Relaxed structures: P63/mmc AuSn(0001) on P21 HfZrO4(001) [ferroelectric hafnia (100)]

5 cells of AuSn(0001) on 3 of HfZrO4(001), with [1-100] along [110]; the film is strained by −1.1% and −4.9% in the plane and +3.9% along its normal. The learned potential PET-MAD placed the film on the substrate, for up to three pairs of terminations. DFT then relaxed up to 6 Å on each side of the interface, with the rest of the substrate held and the rest of the film rigid, and the same atoms of each slab alone.

The interface (25 Au, 24 Hf, 96 O, 25 Sn and 24 Zr atoms), relaxed in r2SCAN+rVV10:
194
Lattice="5.0394 5.0603 0 -10.0787 5.0603 0 0 0 50.4" pbc="T T F"
O -0.033 1.251 7.536
O -5.072 6.311 7.536
O -0.033 6.311 7.536
O -7.528 3.938 7.711
O -2.488 3.938 7.711
O 2.551 3.938 7.711
Zr -1.22 2.526 8.494
Zr -6.26 7.587 8.494
Zr -1.22 7.587 8.494
Zr -8.858 5.111 8.644
Zr -3.819 5.111 8.644
Zr 1.22 5.111 8.644
O -2.753 1.614 9.347
O -7.792 6.674 9.347
O -2.753 6.674 9.347
O -5.121 3.786 9.617
O -0.081 3.786 9.617
O -5.121 8.847 9.617
O -0.124 1.265 10.14
O -5.163 6.325 10.14
O -0.124 6.325 10.14
O -7.767 4.186 10.465
O -2.727 4.186 10.465
O 2.312 4.186 10.465
Hf -3.839 2.529 11.072
Hf 1.201 2.529 11.072
Hf -3.839 7.589 11.072
Hf -6.219 5.081 11.389
Hf -1.18 5.081 11.389
Hf 3.86 5.081 11.389
O -2.212 1.747 11.965
O -7.251 6.807 11.965
O -2.212 6.807 11.965
O -4.85 3.791 12.374
O 0.189 3.791 12.374
O -4.85 8.852 12.374
O 0.182 1.266 12.691
O -4.858 6.327 12.691
O 0.182 6.327 12.691
O -7.185 4.362 13.178
O -2.145 4.362 13.178
O 2.894 4.362 13.178
Zr -1.181 2.51 13.708
Zr -6.22 7.57 13.708
Zr -1.181 7.57 13.708
Zr -8.904 5.04 14.039
Zr -3.864 5.04 14.039
Zr 1.175 5.04 14.039
O -2.9 1.832 14.569
O -7.939 6.892 14.569
O -2.9 6.892 14.569
O -5.237 3.784 15.112
O -0.197 3.784 15.112
O -5.237 8.844 15.112
O -0.206 1.252 15.282
O -5.246 6.313 15.282
O -0.206 6.313 15.282
O -7.906 4.335 15.807
O -2.866 4.335 15.807
O 2.173 4.335 15.807
Hf -3.876 2.516 16.329
Hf 1.164 2.516 16.329
Hf -3.876 7.576 16.329
Hf -6.208 5.046 16.665
Hf -1.168 5.046 16.665
Hf 3.871 5.046 16.665
O -2.177 1.805 17.186
O -7.217 6.865 17.186
O -2.177 6.865 17.186
O -4.837 3.782 17.712
O 0.202 3.782 17.712
O -4.837 8.843 17.712
O 0.193 1.254 17.882
O -4.846 6.314 17.882
O 0.193 6.314 17.882
O -7.183 4.362 18.425
O -2.144 4.362 18.425
O 2.895 4.362 18.425
Zr -1.18 2.51 18.955
Zr -6.219 7.57 18.955
Zr -1.18 7.57 18.955
Zr -8.902 5.04 19.285
Zr -3.863 5.04 19.285
Zr 1.176 5.04 19.285
O -2.899 1.832 19.816
O -7.938 6.892 19.816
O -2.899 6.892 19.816
O -5.236 3.784 20.359
O -0.196 3.784 20.359
O -5.236 8.844 20.359
O -0.205 1.252 20.528
O -5.245 6.313 20.528
O -0.205 6.313 20.528
O -7.905 4.335 21.054
O -2.865 4.335 21.054
O 2.174 4.335 21.054
Hf -3.874 2.516 21.576
Hf 1.165 2.516 21.576
Hf -3.874 7.576 21.576
Hf -6.206 5.046 21.911
Hf -1.167 5.046 21.911
Hf 3.872 5.046 21.911
O -2.176 1.805 22.433
O -7.216 6.865 22.433
O -2.176 6.865 22.433
O -4.845 3.787 22.913
O 0.2 3.787 22.92
O -4.837 8.845 22.94
O 0.176 1.247 23.212
O -4.863 6.306 23.186
O 0.168 6.318 23.202
O -7.207 4.339 23.655
O -2.156 4.306 23.661
O 2.873 4.31 23.661
Zr -1.174 2.521 24.247
Zr -6.23 7.573 24.218
Zr -1.21 7.603 24.232
Zr -3.831 5.026 24.514
Zr 1.189 5.032 24.515
Zr -8.887 5.036 24.571
O -2.8 1.699 25.122
O -7.876 6.812 25.113
O -2.857 6.786 25.077
O -5.117 3.747 25.475
O -0.104 3.769 25.509
O -5.205 8.829 25.542
O -0.12 1.218 26.015
O -5.201 6.276 25.956
O -0.138 6.272 25.96
O -7.73 4.092 26.226
O -2.746 4.163 26.309
O 2.261 4.197 26.316
Hf -3.829 2.538 26.878
Hf 1.238 2.551 26.937
Hf -3.824 7.587 26.875
Hf -6.206 4.997 27.156
Hf -1.186 5.04 27.178
Hf 3.825 5.006 27.177
O -7.609 6.328 27.805
O -2.484 6.502 27.76
O -2.303 1.559 27.87
O -5.055 3.595 28.014
O -0.225 3.475 28.076
O -4.777 9.014 28.089
Sn -1.535 2.522 29.819
Sn 2.476 3.664 29.925
Sn -4.787 5.703 29.874
Sn -0.482 6.497 29.856
Sn -8.831 4.509 30.043
Au -2.421 4.857 30.971
Au 0.752 1.876 31.135
Au -6.368 3.758 31.064
Au 1.78 5.936 31.282
Au -5.435 7.895 31.361
Sn -4.095 3.188 32.649
Sn -0.039 4.215 32.591
Sn -3.025 7.118 32.624
Sn -7.068 6.121 32.709
Sn 4.022 5.191 32.775
Au 0.666 1.871 34.078
Au -6.408 3.814 34.083
Au -2.366 4.84 34.059
Au 1.626 5.868 34.136
Au -5.385 7.873 34.164
Sn -1.691 2.515 35.551
Sn 2.34 3.527 35.551
Sn -8.746 4.54 35.551
Sn -4.715 5.552 35.551
Sn -0.683 6.564 35.551
Au 0.635 1.809 37.003
Au -6.42 3.833 37.003
Au -2.389 4.845 37.003
Au 1.643 5.857 37.003
Au -5.412 7.881 37.003
Sn -4.098 3.124 38.459
Sn -0.066 4.136 38.459
Sn 3.965 5.148 38.459
Sn -7.121 6.16 38.459
Sn -3.09 7.173 38.459
Au 0.638 1.811 39.894
Au -6.417 3.835 39.894
Au -2.385 4.847 39.894
Au 1.646 5.859 39.894
Au -5.409 7.883 39.894
Sn -1.691 2.509 41.535
Sn 2.341 3.522 41.535
Sn -8.746 4.534 41.535
Sn -4.714 5.546 41.535
Sn -0.683 6.558 41.535
Au 0.633 1.799 42.812
Au -6.422 3.823 42.812
Au -2.39 4.835 42.812
Au 1.641 5.847 42.812
Au -5.414 7.872 42.812

The strained slab of P63/mmc AuSn(0001) alone (25 Au and 25 Sn atoms), relaxed in r2SCAN+rVV10:
50
Lattice="5.0394 5.0603 0 -10.0787 5.0603 0 0 0 26.88" pbc="T T F"
Sn -1.668 2.449 6.993
Sn 2.366 3.461 6.994
Sn -8.722 4.473 6.992
Sn -4.69 5.487 6.992
Sn -0.659 6.498 6.993
Au 0.659 1.743 8.342
Au -6.395 3.769 8.342
Au -2.364 4.78 8.342
Au 1.666 5.791 8.342
Au -5.386 7.817 8.344
Sn -4.065 3.072 9.789
Sn -0.034 4.084 9.79
Sn 3.997 5.097 9.79
Sn -7.089 6.109 9.79
Sn -3.056 7.121 9.79
Au 0.652 1.758 11.277
Au -6.402 3.782 11.277
Au -2.371 4.794 11.277
Au 1.66 5.806 11.277
Au -5.395 7.83 11.277
Sn -1.688 2.455 12.701
Sn 2.344 3.467 12.701
Sn -8.743 4.479 12.701
Sn -4.712 5.492 12.701
Sn -0.68 6.504 12.701
Au 0.638 1.749 14.152
Au -6.417 3.773 14.152
Au -2.385 4.785 14.152
Au 1.646 5.797 14.152
Au -5.409 7.821 14.152
Sn -4.094 3.064 15.609
Sn -0.063 4.076 15.609
Sn 3.969 5.088 15.609
Sn -7.118 6.1 15.609
Sn -3.086 7.112 15.609
Au 0.642 1.751 17.044
Au -6.414 3.775 17.044
Au -2.382 4.787 17.044
Au 1.649 5.799 17.044
Au -5.406 7.823 17.044
Sn -1.687 2.449 18.685
Sn 2.344 3.462 18.685
Sn -8.742 4.474 18.685
Sn -4.711 5.486 18.685
Sn -0.679 6.498 18.685
Au 0.637 1.739 19.962
Au -6.418 3.763 19.962
Au -2.387 4.775 19.962
Au 1.645 5.787 19.962
Au -5.41 7.812 19.962

The interface (25 Au, 24 Hf, 96 O, 25 Sn and 24 Zr atoms), relaxed in r2SCAN+rVV10:
194
Lattice="5.0394 5.0603 0 -10.0787 5.0603 0 0 0 50.4" pbc="T T F"
O 0.007 1.216 7.481
O -5.032 6.276 7.481
O 0.007 6.276 7.481
O -7.593 3.902 7.67
O -2.554 3.902 7.67
O 2.485 3.902 7.67
Hf -3.832 2.496 8.41
Hf 1.207 2.496 8.41
Hf -3.832 7.556 8.41
Hf -6.269 5.092 8.592
Hf -1.23 5.092 8.592
Hf 3.809 5.092 8.592
O -2.33 1.572 9.277
O -7.369 6.633 9.277
O -2.33 6.633 9.277
O -4.938 3.769 9.518
O 0.101 3.769 9.518
O -4.938 8.83 9.518
O 0.096 1.246 10.064
O -4.943 6.306 10.064
O 0.096 6.306 10.064
O -7.303 4.206 10.405
O -2.263 4.206 10.405
O 2.776 4.206 10.405
Zr -1.208 2.51 11.02
Zr -6.247 7.57 11.02
Zr -1.208 7.57 11.02
Zr -8.889 5.065 11.312
Zr -3.85 5.065 11.312
Zr 1.189 5.065 11.312
O -2.867 1.769 11.902
O -7.906 6.83 11.902
O -2.867 6.83 11.902
O -5.218 3.786 12.335
O -0.178 3.786 12.335
O -5.218 8.846 12.335
O -0.197 1.26 12.639
O -5.236 6.321 12.639
O -0.196 6.321 12.639
O -7.907 4.335 13.118
O -2.868 4.335 13.118
O 2.172 4.335 13.118
Hf -3.877 2.516 13.64
Hf 1.163 2.516 13.64
Hf -3.877 7.576 13.64
Hf -6.209 5.046 13.975
Hf -1.169 5.046 13.975
Hf 3.87 5.046 13.975
O -2.178 1.805 14.497
O -7.218 6.865 14.497
O -2.179 6.865 14.497
O -4.838 3.782 15.023
O 0.201 3.782 15.023
O -4.838 8.843 15.023
O 0.192 1.254 15.192
O -4.847 6.314 15.192
O 0.192 6.314 15.192
O -7.185 4.362 15.735
O -2.145 4.362 15.735
O 2.894 4.362 15.735
Zr -1.181 2.51 16.266
Zr -6.22 7.57 16.266
Zr -1.181 7.57 16.266
Zr -8.904 5.04 16.596
Zr -3.864 5.04 16.596
Zr 1.175 5.04 16.596
O -2.9 1.832 17.127
O -7.939 6.892 17.127
O -2.9 6.892 17.127
O -5.237 3.784 17.669
O -0.197 3.784 17.669
O -5.237 8.844 17.669
O -0.206 1.252 17.839
O -5.246 6.313 17.839
O -0.206 6.313 17.839
O -7.906 4.335 18.365
O -2.866 4.335 18.365
O 2.173 4.335 18.365
Hf -3.876 2.516 18.887
Hf 1.164 2.516 18.887
Hf -3.876 7.576 18.887
Hf -6.208 5.046 19.222
Hf -1.168 5.046 19.222
Hf 3.871 5.046 19.222
O -2.177 1.805 19.744
O -7.217 6.865 19.744
O -2.177 6.865 19.744
O -4.837 3.782 20.269
O 0.202 3.782 20.269
O -4.837 8.843 20.269
O 0.193 1.254 20.439
O -4.846 6.314 20.439
O 0.193 6.314 20.439
O -7.183 4.362 20.982
O -2.144 4.362 20.982
O 2.895 4.362 20.982
Zr -1.18 2.51 21.513
Zr -6.219 7.57 21.513
Zr -1.18 7.57 21.513
Zr -8.902 5.04 21.843
Zr -3.863 5.04 21.843
Zr 1.176 5.04 21.843
O -2.899 1.832 22.373
O -7.938 6.892 22.373
O -2.899 6.892 22.373
O -5.228 3.79 22.866
O -0.188 3.788 22.87
O -5.23 8.852 22.858
O -0.186 1.254 23.175
O -5.224 6.31 23.168
O -0.187 6.307 23.164
O -7.877 4.296 23.595
O -2.841 4.288 23.599
O 2.189 4.298 23.611
Hf -3.86 7.603 24.144
Hf -3.861 2.537 24.164
Hf 1.19 2.532 24.155
Hf -6.227 5.044 24.494
Hf -1.188 5.031 24.48
Hf 3.83 5.069 24.491
O -7.286 6.772 25.029
O -2.266 6.755 25.025
O -2.279 1.7 25.074
O 0.131 3.748 25.438
O -4.915 3.756 25.432
O -4.923 8.837 25.406
O -4.898 6.254 25.933
O 0.083 6.264 25.901
O 0.074 1.214 25.95
O -7.333 4.185 26.212
O -2.267 4.184 26.228
O 2.805 4.208 26.258
Zr -6.207 7.616 26.838
Zr -1.267 7.606 26.803
Zr -1.186 2.587 26.931
Zr -8.935 4.983 27.113
Zr 1.21 5.029 27.079
Zr -3.791 5.01 27.167
O -7.62 6.494 27.715
O -2.739 1.585 27.778
O -2.587 6.526 27.794
O -5.104 3.686 28.009
O 0.003 3.787 28.031
O -4.896 8.587 27.988
Au -6.413 6.269 29.644
Au 0.409 1.082 29.738
Au 2.713 5.513 29.743
Au -2.27 4.685 29.901
Au -5.467 3.591 30.186
Sn 0.191 6.144 30.849
Sn 3.162 3.404 31.216
Sn -4.225 6 31.17
Sn -1.129 2.712 31.333
Sn -8.011 4.628 31.317
Au 1.298 2.009 32.65
Au 2.247 6.107 32.736
Au -5.608 4.094 32.801
Au -1.474 5.15 32.771
Au -4.676 8.156 32.788
Sn -0.341 0.33 34.198
Sn -3.281 3.378 34.175
Sn 0.751 4.303 34.22
Sn -6.408 6.381 34.19
Sn -2.304 7.391 34.209
Au 1.402 2.005 35.649
Au -5.653 4.029 35.649
Au -1.621 5.042 35.649
Au 2.41 6.054 35.649
Au -4.645 8.078 35.649
Sn -0.923 2.711 37.099
Sn 3.108 3.723 37.099
Sn -7.978 4.735 37.099
Sn -3.947 5.747 37.099
Sn 0.085 6.759 37.099
Au 1.404 2.001 38.549
Au -5.651 4.025 38.549
Au -1.62 5.037 38.549
Au 2.412 6.049 38.549
Au -4.643 8.073 38.549
Sn -0.303 0.283 40.026
Sn -3.326 3.319 40.026
Sn 0.705 4.331 40.026
Sn -6.35 6.356 40.026
Sn -2.318 7.368 40.026
Au 1.407 2.009 41.527
Au -5.648 4.033 41.527
Au -1.617 5.045 41.527
Au 2.415 6.057 41.527
Au -4.64 8.081 41.527
Sn -0.919 2.718 42.878
Sn 3.112 3.73 42.878
Sn -7.974 4.742 42.878
Sn -3.943 5.755 42.878
Sn 0.089 6.767 42.878

The strained slab of P63/mmc AuSn(0001) alone (25 Au and 25 Sn atoms), relaxed in r2SCAN+rVV10:
50
Lattice="5.0394 5.0603 0 -10.0787 5.0603 0 0 0 26.88" pbc="T T F"
Au -9.256 5.876 6.778
Au -6.483 5.97 6.874
Sn 0.648 6.171 6.981
Au 3.191 5.591 7.126
Au -5.723 3.344 7.516
Au -1.665 5.067 7.81
Sn -0.595 2.661 8.3
Sn -4.169 5.76 8.306
Sn -6.73 8.271 8.291
Sn -7.979 4.692 8.841
Au -0.125 6.532 9.686
Au -2.378 1.256 9.919
Au 1.485 2.183 10.047
Au -4.583 7.934 10.008
Au -5.474 4.248 10.169
Sn -0.257 0.287 11.409
Sn 0.681 4.51 11.383
Sn -3.19 3.372 11.481
Sn -2.213 7.275 11.462
Sn -6.363 6.413 11.559
Au 1.411 1.992 12.929
Au -5.644 4.016 12.929
Au -1.613 5.028 12.929
Au 2.418 6.04 12.929
Au -4.637 8.064 12.929
Sn -0.915 2.697 14.379
Sn 3.117 3.709 14.379
Sn -7.97 4.721 14.379
Sn -3.938 5.734 14.379
Sn 0.093 6.745 14.379
Au 1.412 1.987 15.829
Au -5.643 4.011 15.829
Au -1.612 5.023 15.829
Au 2.42 6.035 15.829
Au -4.635 8.059 15.829
Sn -0.295 0.269 17.306
Sn -3.318 3.306 17.306
Sn 0.713 4.318 17.306
Sn -6.342 6.342 17.306
Sn -2.31 7.354 17.306
Au 1.415 1.995 18.806
Au -5.64 4.019 18.806
Au -1.609 5.031 18.806
Au 2.423 6.043 18.806
Au -4.632 8.067 18.806
Sn -0.911 2.705 20.158
Sn 3.12 3.717 20.158
Sn -7.966 4.729 20.158
Sn -3.935 5.741 20.158
Sn 0.097 6.753 20.158

The interface (25 Au, 24 Hf, 96 O, 25 Sn and 24 Zr atoms), relaxed in r2SCAN+rVV10:
194
Lattice="5.0394 5.0603 0 -10.0787 5.0603 0 0 0 50.4" pbc="T T F"
O -0.033 1.251 7.516
O -5.072 6.311 7.516
O -0.033 6.311 7.516
O -7.528 3.938 7.69
O -2.488 3.938 7.69
O 2.551 3.938 7.69
Zr -1.22 2.526 8.473
Zr -6.26 7.587 8.473
Zr -1.22 7.587 8.473
Zr -8.858 5.111 8.624
Zr -3.819 5.111 8.624
Zr 1.22 5.111 8.624
O -2.753 1.614 9.326
O -7.792 6.674 9.326
O -2.753 6.674 9.326
O -5.121 3.786 9.597
O -0.081 3.786 9.597
O -5.121 8.847 9.597
O -0.124 1.265 10.12
O -5.163 6.325 10.12
O -0.124 6.325 10.12
O -7.767 4.186 10.444
O -2.727 4.186 10.444
O 2.312 4.186 10.444
Hf -3.839 2.529 11.051
Hf 1.201 2.529 11.051
Hf -3.839 7.589 11.051
Hf -6.219 5.081 11.369
Hf -1.18 5.081 11.369
Hf 3.86 5.081 11.369
O -2.212 1.747 11.945
O -7.251 6.807 11.945
O -2.212 6.807 11.945
O -4.85 3.791 12.354
O 0.189 3.791 12.354
O -4.85 8.852 12.354
O 0.182 1.266 12.671
O -4.858 6.327 12.671
O 0.182 6.327 12.671
O -7.185 4.362 13.157
O -2.145 4.362 13.157
O 2.894 4.362 13.157
Zr -1.181 2.51 13.688
Zr -6.22 7.57 13.688
Zr -1.181 7.57 13.688
Zr -8.904 5.04 14.018
Zr -3.864 5.04 14.018
Zr 1.175 5.04 14.018
O -2.9 1.832 14.548
O -7.939 6.892 14.548
O -2.9 6.892 14.548
O -5.237 3.784 15.091
O -0.197 3.784 15.091
O -5.237 8.844 15.091
O -0.206 1.252 15.261
O -5.246 6.313 15.261
O -0.206 6.313 15.261
O -7.906 4.335 15.786
O -2.866 4.335 15.786
O 2.173 4.335 15.786
Hf -3.876 2.516 16.308
Hf 1.164 2.516 16.308
Hf -3.876 7.576 16.308
Hf -6.208 5.046 16.644
Hf -1.168 5.046 16.644
Hf 3.871 5.046 16.644
O -2.177 1.805 17.166
O -7.217 6.865 17.166
O -2.177 6.865 17.166
O -4.837 3.782 17.691
O 0.202 3.782 17.691
O -4.837 8.843 17.691
O 0.193 1.254 17.861
O -4.846 6.314 17.861
O 0.193 6.314 17.861
O -7.183 4.362 18.404
O -2.144 4.362 18.404
O 2.895 4.362 18.404
Zr -1.18 2.51 18.934
Zr -6.219 7.57 18.934
Zr -1.18 7.57 18.934
Zr -8.902 5.04 19.265
Zr -3.863 5.04 19.265
Zr 1.176 5.04 19.265
O -2.899 1.832 19.795
O -7.938 6.892 19.795
O -2.899 6.892 19.795
O -5.236 3.784 20.338
O -0.196 3.784 20.338
O -5.236 8.844 20.338
O -0.205 1.252 20.508
O -5.245 6.313 20.508
O -0.205 6.313 20.508
O -7.905 4.335 21.033
O -2.865 4.335 21.033
O 2.174 4.335 21.033
Hf -3.874 2.516 21.555
Hf 1.165 2.516 21.555
Hf -3.874 7.576 21.555
Hf -6.206 5.046 21.891
Hf -1.167 5.046 21.891
Hf 3.872 5.046 21.891
O -2.176 1.805 22.413
O -7.216 6.865 22.413
O -2.176 6.865 22.413
O -4.839 3.787 22.903
O 0.201 3.789 22.902
O -4.84 8.849 22.9
O 0.177 1.25 23.178
O -4.87 6.307 23.181
O 0.171 6.314 23.184
O -7.199 4.325 23.631
O 2.879 4.321 23.641
O -2.159 4.313 23.651
Zr -1.177 2.522 24.207
Zr -6.229 7.583 24.206
Zr -1.197 7.601 24.226
Zr -8.871 5.035 24.518
Zr -3.833 5.046 24.517
Zr 1.196 5.042 24.501
O -2.805 1.72 25.089
O -7.878 6.806 25.074
O -2.852 6.806 25.051
O -5.133 3.776 25.495
O -0.108 3.771 25.487
O -5.147 8.82 25.474
O -0.132 1.218 25.973
O -5.207 6.284 25.988
O -0.105 6.261 25.959
O -7.727 4.148 26.23
O -2.744 4.165 26.311
O 2.307 4.15 26.279
Hf -3.776 2.504 26.888
Hf 1.22 2.553 26.866
Hf -3.872 7.66 26.877
Hf -6.19 4.953 27.178
Hf -1.162 4.993 27.156
Hf 3.82 5.04 27.175
O -2.401 6.568 27.677
O -2.391 1.467 27.83
O -7.558 6.409 27.793
O -4.868 8.97 28.042
O -5.135 3.475 28.05
O -0.035 3.565 28.058
Au -3.911 5.757 29.249
Au -0.352 6.773 29.503
Au -8.014 5.189 29.687
Au -1.479 4.074 29.912
Au 3.048 4.311 30.06
Sn -5.954 6.957 30.489
Sn -0.303 1.431 30.92
Sn -2.399 8.113 31.091
Sn 0.781 5.281 31.32
Sn -3.505 4.351 31.556
Au -7.926 5.937 32.401
Au -0.16 7.648 32.618
Au -0.921 3.569 32.696
Au -4.182 6.8 32.676
Au 3.222 5.063 32.761
Sn 1.446 3.016 34.032
Sn -4.611 9.198 33.957
Sn -5.852 5.037 34.082
Sn -1.789 6.005 34.118
Sn -2.813 2.104 34.188
Au -5.093 2.743 35.548
Au -1.062 3.755 35.548
Au 2.97 4.767 35.548
Au -8.117 5.779 35.548
Au -4.085 6.792 35.548
Sn -0.363 1.425 36.998
Sn -3.387 4.461 36.998
Sn 0.644 5.473 36.998
Sn -6.411 7.497 36.998
Sn -2.379 8.509 36.998
Au -5.092 2.738 38.448
Au -1.06 3.75 38.448
Au 2.971 4.763 38.448
Au -8.115 5.774 38.448
Au -4.084 6.787 38.448
Sn -2.767 2.033 39.925
Sn 1.265 3.045 39.925
Sn -5.79 5.069 39.925
Sn -1.759 6.081 39.925
Sn -4.783 9.117 39.925
Au -5.089 2.746 41.425
Au -1.057 3.758 41.425
Au 2.974 4.771 41.425
Au -8.112 5.783 41.425
Au -4.081 6.795 41.425
Sn -0.36 1.432 42.777
Sn -3.383 4.468 42.777
Sn 0.648 5.48 42.777
Sn -6.407 7.504 42.777
Sn -2.375 8.517 42.777
